Relaxed surfaces of PdAu4 (I4/m)

Miller indices refer to the conventional cell with roughly a = 6.5 Å, c = 4.1 Å. A slab's termination, or an adsorbate's site, needn't be the most stable one. Unless it was free, the lattice is the bulk crystal's, which may come from another functional.

A (121) slab (16 Au and 4 Pd atoms), relaxed in RPBE:
20
Lattice="5.0794 0 0 -2.531 7.3365 0 0 0 21.4881" pbc="T T F"
Au 0.836 1.476 7.105
Au 3.367 2.95 7.095
Au -1.708 5.871 7.123
Au 0.855 7.333 7.115
Pd 0.825 4.4 7.23
Au 2.532 4.407 9.548
Au 0 5.884 9.544
Pd 2.535 7.334 9.538
Au 2.526 1.465 9.559
Au 0.008 2.919 9.554
Au 1.691 0.02 11.934
Au 4.253 1.473 11.929
Au -0.832 4.391 11.944
Au 1.715 5.868 11.94
Pd 1.712 2.941 11.95
Pd -1.657 5.875 14.258
Au 0.863 1.463 14.383
Au 3.393 2.942 14.373
Au 0.876 4.404 14.365
Au 0.88 7.325 14.393

A (121) slab with H added as an adsorbate (32 Au, 1 H and 8 Pd atoms), relaxed in RPBE with the first 20 atoms held:
41
Lattice="2.5484 7.3365 0 -10.1588 0 0 0 0 21.4881" pbc="T T F"
Au -6.792 2.95 5.845
Au -1.713 2.95 5.845
Au -9.323 1.476 5.855
Au -4.243 1.476 5.855
Au -6.788 5.871 5.873
Au -1.708 5.871 5.873
Au -4.225 7.333 5.865
Au 0.855 7.333 5.865
Pd -4.254 4.4 5.98
Pd 0.825 4.4 5.98
Au -7.633 1.465 8.309
Au -2.554 1.465 8.309
Au -5.071 2.919 8.304
Au 0.008 2.919 8.304
Au -7.627 4.407 8.298
Au -2.547 4.407 8.298
Au -5.079 5.884 8.294
Au 0 5.884 8.294
Pd -2.545 7.334 8.288
Pd 2.535 7.334 8.288
Au -8.482 0.029 10.69
Au -3.394 0.032 10.692
Au -5.921 1.482 10.675
Au -0.836 1.482 10.683
Pd -8.459 2.95 10.708
Pd -3.382 2.947 10.698
Au -5.924 4.405 10.703
Au -0.841 4.402 10.691
Au -3.38 5.879 10.684
Au 1.706 5.886 10.692
Pd -1.687 5.886 13.008
Au -4.233 1.476 13.143
Au -6.763 2.954 13.13
Au -1.708 2.961 13.117
Au -4.219 4.408 13.12
Au 0.858 4.401 13.115
Pd -6.751 5.888 13.059
Au -4.195 7.328 13.146
Au -9.264 1.518 13.177
Au 0.794 7.311 13.207
H -7.572 7.29 13.819

A (121) slab with H added as an adsorbate (32 Au, 1 H and 8 Pd atoms), relaxed in RPBE with the first 20 atoms held:
41
Lattice="2.5484 7.3365 0 -10.1588 0 0 0 0 21.4881" pbc="T T F"
Au -6.792 2.95 5.845
Au -1.713 2.95 5.845
Au -9.323 1.476 5.855
Au -4.243 1.476 5.855
Au -6.788 5.871 5.873
Au -1.708 5.871 5.873
Au -4.225 7.333 5.865
Au 0.855 7.333 5.865
Pd -4.254 4.4 5.98
Pd 0.825 4.4 5.98
Au -7.633 1.465 8.309
Au -2.554 1.465 8.309
Au -5.071 2.919 8.304
Au 0.008 2.919 8.304
Au -7.627 4.407 8.298
Au -2.547 4.407 8.298
Au -5.079 5.884 8.294
Au 0 5.884 8.294
Pd -2.545 7.334 8.288
Pd 2.535 7.334 8.288
Au -8.483 0.035 10.677
Au -3.405 0.037 10.67
Au -5.919 1.487 10.682
Au -0.847 1.485 10.684
Pd -8.467 2.962 10.693
Pd -3.388 2.958 10.701
Au -5.931 4.405 10.688
Au -0.851 4.409 10.694
Au -3.378 5.886 10.69
Au 1.694 5.89 10.692
Pd -6.757 5.896 12.997
Pd -1.669 5.929 13.045
Au -9.322 1.474 13.131
Au -6.789 2.956 13.113
Au -1.691 2.983 13.115
Au -4.221 4.417 13.105
Au 0.873 4.4 13.11
Au -4.246 7.333 13.138
Au -4.25 1.523 13.183
Au 0.91 7.333 13.222
H -0.889 7.269 13.893

A (121) slab with O added as an adsorbate (32 Au, 1 O and 8 Pd atoms), relaxed in RPBE with the first 20 atoms held:
41
Lattice="2.5484 7.3365 0 -10.1588 0 0 0 0 21.4881" pbc="T T F"
Au -6.792 2.95 5.845
Au -1.713 2.95 5.845
Au -9.323 1.476 5.855
Au -4.243 1.476 5.855
Au -6.788 5.871 5.873
Au -1.708 5.871 5.873
Au -4.225 7.333 5.865
Au 0.855 7.333 5.865
Pd -4.254 4.4 5.98
Pd 0.825 4.4 5.98
Au -7.633 1.465 8.309
Au -2.554 1.465 8.309
Au -5.071 2.919 8.304
Au 0.008 2.919 8.304
Au -7.627 4.407 8.298
Au -2.547 4.407 8.298
Au -5.079 5.884 8.294
Au 0 5.884 8.294
Pd -2.545 7.334 8.288
Pd 2.535 7.334 8.288
Au -8.484 0.022 10.664
Au -3.392 0.025 10.701
Au -5.921 1.467 10.658
Au -0.838 1.482 10.697
Pd -8.458 2.962 10.705
Pd -3.376 2.96 10.677
Au -5.93 4.388 10.68
Au -0.826 4.421 10.7
Au -3.372 5.881 10.7
Au 1.694 5.878 10.718
Pd -6.713 5.877 12.981
Au -9.263 1.46 13.111
Au -4.26 1.529 13.09
Au -6.755 2.916 13.111
Au -1.715 3.003 13.071
Au -4.24 4.423 13.109
Pd -1.755 5.914 13.069
Au -4.23 7.332 13.14
Au -1.614 0.182 13.218
Au 0.959 4.299 13.181
O -0.051 5.897 14.224

A (121) slab with O added as an adsorbate (32 Au, 1 O and 8 Pd atoms), relaxed in RPBE with the first 20 atoms held:
41
Lattice="2.5484 7.3365 0 -10.1588 0 0 0 0 21.4881" pbc="T T F"
Au -6.792 2.95 5.845
Au -1.713 2.95 5.845
Au -9.323 1.476 5.855
Au -4.243 1.476 5.855
Au -6.788 5.871 5.873
Au -1.708 5.871 5.873
Au -4.225 7.333 5.865
Au 0.855 7.333 5.865
Pd -4.254 4.4 5.98
Pd 0.825 4.4 5.98
Au -7.633 1.465 8.309
Au -2.554 1.465 8.309
Au -5.071 2.919 8.304
Au 0.008 2.919 8.304
Au -7.627 4.407 8.298
Au -2.547 4.407 8.298
Au -5.079 5.884 8.294
Au 0 5.884 8.294
Pd -2.545 7.334 8.288
Pd 2.535 7.334 8.288
Au -8.479 0.033 10.659
Au -3.402 0.031 10.718
Au -5.9 1.48 10.691
Au -0.857 1.466 10.694
Pd -3.394 2.937 10.702
Pd -8.473 2.956 10.674
Au -5.936 4.405 10.663
Au -0.856 4.405 10.694
Au -3.361 5.873 10.686
Au 1.678 5.898 10.712
Pd -6.713 5.889 12.974
Au -9.275 1.465 13.12
Au -1.687 2.947 13.084
Au -6.805 2.99 13.09
Au -4.231 4.421 13.073
Au 0.87 4.372 13.091
Pd -1.706 5.84 13.094
Au -4.251 7.325 13.114
Au -4.319 1.614 13.275
Au 1.069 7.3 13.385
O -0.871 7.279 14.302
